Relaxed structures: I4/mcm W5Si3(100) on P63/mmc BaAgSb(10-10)

1 cell of W5Si3(100) on 1 of BaAgSb(10-10), with [001] along [1-210]; the film is strained by −1.7% and −4.0% in the plane and +2.4% along its normal. The learned potential PET-MAD placed the film on the substrate, for up to three pairs of terminations. DFT then relaxed up to 6 Å on each side of the interface, with the rest of the substrate held and the rest of the film rigid, and the same atoms of each slab alone.

The interface (12 Ag, 12 Ba, 12 Sb, 18 Si and 30 W atoms), relaxed in r2SCAN+rVV10:
84
Lattice="4.8441 0 0 0 9.2083 0 0 0 53.76" pbc="T T F"
Ag 2.424 6.901 6.567
Sb 0.003 6.899 7.629
Ba 2.423 4.609 9.118
Ba 2.426 9.203 9.116
Sb 0.003 2.301 10.368
Ag 0.001 6.907 10.431
Sb 2.422 6.906 11.831
Ag 2.427 2.301 11.852
Ba 0 0 13.235
Ba 0 4.604 13.235
Sb 2.422 2.302 14.634
Ag 2.422 6.906 14.634
Ag 0 2.302 16.032
Sb 0 6.906 16.032
Ba 2.422 0 17.43
Ba 2.422 4.604 17.43
Sb 0 2.302 18.829
Ag 0 6.906 18.829
Ag 2.422 2.302 20.227
Sb 2.422 6.906 20.227
Ba 0 0 21.625
Ba 0 4.604 21.625
Sb 2.422 2.302 23.024
Ag 2.422 6.906 23.024
Ag 0 2.302 24.422
Sb 0 6.906 24.422
Ba 2.422 0 25.821
Ba 2.422 4.604 25.821
Sb 4.841 2.244 27.207
Ag 0.003 6.984 27.221
Ag 2.419 2.289 28.555
Sb 2.427 6.975 28.698
Ba 4.84 4.671 29.799
Ba 0.013 9.206 30.082
Sb 2.445 2.76 31.375
W 2.356 5.59 32.471
Ag 0.017 2.035 32.564
W 4.778 6.93 32.63
Si 4.769 4.588 33.323
Si 2.352 7.981 33.263
W 2.345 3.72 34.284
W 4.772 8.773 34.352
Si 1.158 1.636 34.907
Si 3.545 1.64 34.89
W 1.144 6.243 35.038
W 3.551 6.246 35.04
W 4.769 3.722 35.771
W 2.352 8.774 35.786
Si 2.349 4.687 36.685
Si 4.776 7.787 36.695
W 4.769 0.987 37.196
W 2.349 2.297 37.214
W 2.349 6.947 37.745
W 4.769 5.537 37.758
Si 2.348 0.095 38.313
Si 4.772 3.183 38.31
W 2.349 4.184 39.178
W 4.771 8.31 39.173
W 3.56 1.642 39.948
Si 1.138 6.248 39.949
Si 3.559 6.249 39.949
W 1.136 1.64 39.951
W 4.768 4.183 40.721
W 2.352 8.311 40.727
Si 4.771 0.082 41.584
Si 2.346 3.201 41.583
W 2.349 5.558 42.112
W 4.772 6.936 42.116
W 2.351 1.02 42.742
W 4.769 2.266 42.739
Si 4.77 4.672 43.151
Si 2.354 7.82 43.153
W 2.349 3.675 44.071
W 4.772 8.821 44.078
W 1.139 6.247 44.775
W 3.561 6.246 44.779
Si 1.138 1.643 45.167
Si 3.56 1.645 45.166
W 4.775 3.781 45.498
W 2.35 8.714 45.499
Si 2.353 4.448 46.53
Si 4.779 8.038 46.537
W 4.777 5.636 47.218
W 2.354 6.854 47.219

The slab of P63/mmc BaAgSb(10-10) alone (12 Ag, 12 Ba and 12 Sb atoms), relaxed in r2SCAN+rVV10:
36
Lattice="4.8441 0 0 0 9.2083 0 0 0 40.32" pbc="T T F"
Ag 2.424 6.901 7.2
Sb 0.003 6.899 8.262
Ba 2.426 9.203 9.749
Ba 2.423 4.609 9.751
Sb 0.003 2.301 11.002
Ag 0.001 6.907 11.064
Ag 2.427 2.301 12.485
Sb 2.422 6.906 12.464
Ba 0 0 13.868
Ba 0 4.604 13.868
Sb 2.422 2.302 15.267
Ag 2.422 6.906 15.267
Ag 0 2.302 16.665
Sb 0 6.906 16.665
Ba 2.422 0 18.064
Ba 2.422 4.604 18.064
Sb 0 2.302 19.462
Ag 0 6.906 19.462
Ag 2.422 2.302 20.86
Sb 2.422 6.906 20.86
Ba 0 0 22.259
Ba 0 4.604 22.259
Sb 2.422 2.302 23.657
Ag 2.422 6.906 23.657
Ag 0 2.302 25.055
Sb 0 6.906 25.055
Ba 2.422 0 26.454
Ba 2.422 4.604 26.454
Sb 0 2.303 27.854
Ag 0 6.904 27.854
Ag 2.423 2.298 29.259
Sb 2.421 6.907 29.309
Ba 4.842 0.005 30.584
Ba 4.842 4.598 30.585
Sb 2.419 2.304 32.043
Ag 4.841 2.298 33.075

The strained slab of I4/mcm W5Si3(100) alone (18 Si and 30 W atoms), relaxed in r2SCAN+rVV10:
48
Lattice="4.8441 0 0 0 9.2083 0 0 0 28" pbc="T T F"
W 2.35 5.562 6.71
W 4.772 6.901 6.71
Si 4.772 4.458 7.291
Si 2.35 8.005 7.291
W 2.35 3.739 8.425
W 4.772 8.725 8.425
Si 1.139 1.628 8.805
Si 3.561 1.628 8.804
W 1.139 6.231 9.104
W 3.561 6.231 9.104
W 4.772 3.685 9.834
W 2.35 8.779 9.833
Si 2.35 4.674 10.764
Si 4.772 7.789 10.762
W 4.771 0.994 11.207
W 2.35 2.261 11.209
W 4.772 5.527 11.802
W 2.35 6.937 11.802
Si 2.349 0.087 12.36
Si 4.774 3.167 12.359
W 2.35 4.17 13.227
W 4.772 8.296 13.222
W 1.137 1.626 14
W 3.562 1.628 13.997
Si 1.139 6.234 13.998
Si 3.561 6.234 13.998
W 4.769 4.169 14.771
W 2.353 8.297 14.777
Si 4.773 0.068 15.633
Si 2.348 3.187 15.632
W 2.351 5.544 16.161
W 4.774 6.921 16.165
W 2.353 1.006 16.791
W 4.771 2.252 16.788
Si 4.772 4.658 17.2
Si 2.355 7.806 17.202
W 2.35 3.661 18.12
W 4.774 8.807 18.127
W 1.141 6.233 18.824
W 3.563 6.231 18.828
Si 1.139 1.629 19.216
Si 3.562 1.63 19.215
W 4.776 3.766 19.547
W 2.352 8.7 19.548
Si 2.354 4.434 20.579
Si 4.781 8.023 20.586
W 4.778 5.622 21.267
W 2.356 6.84 21.268
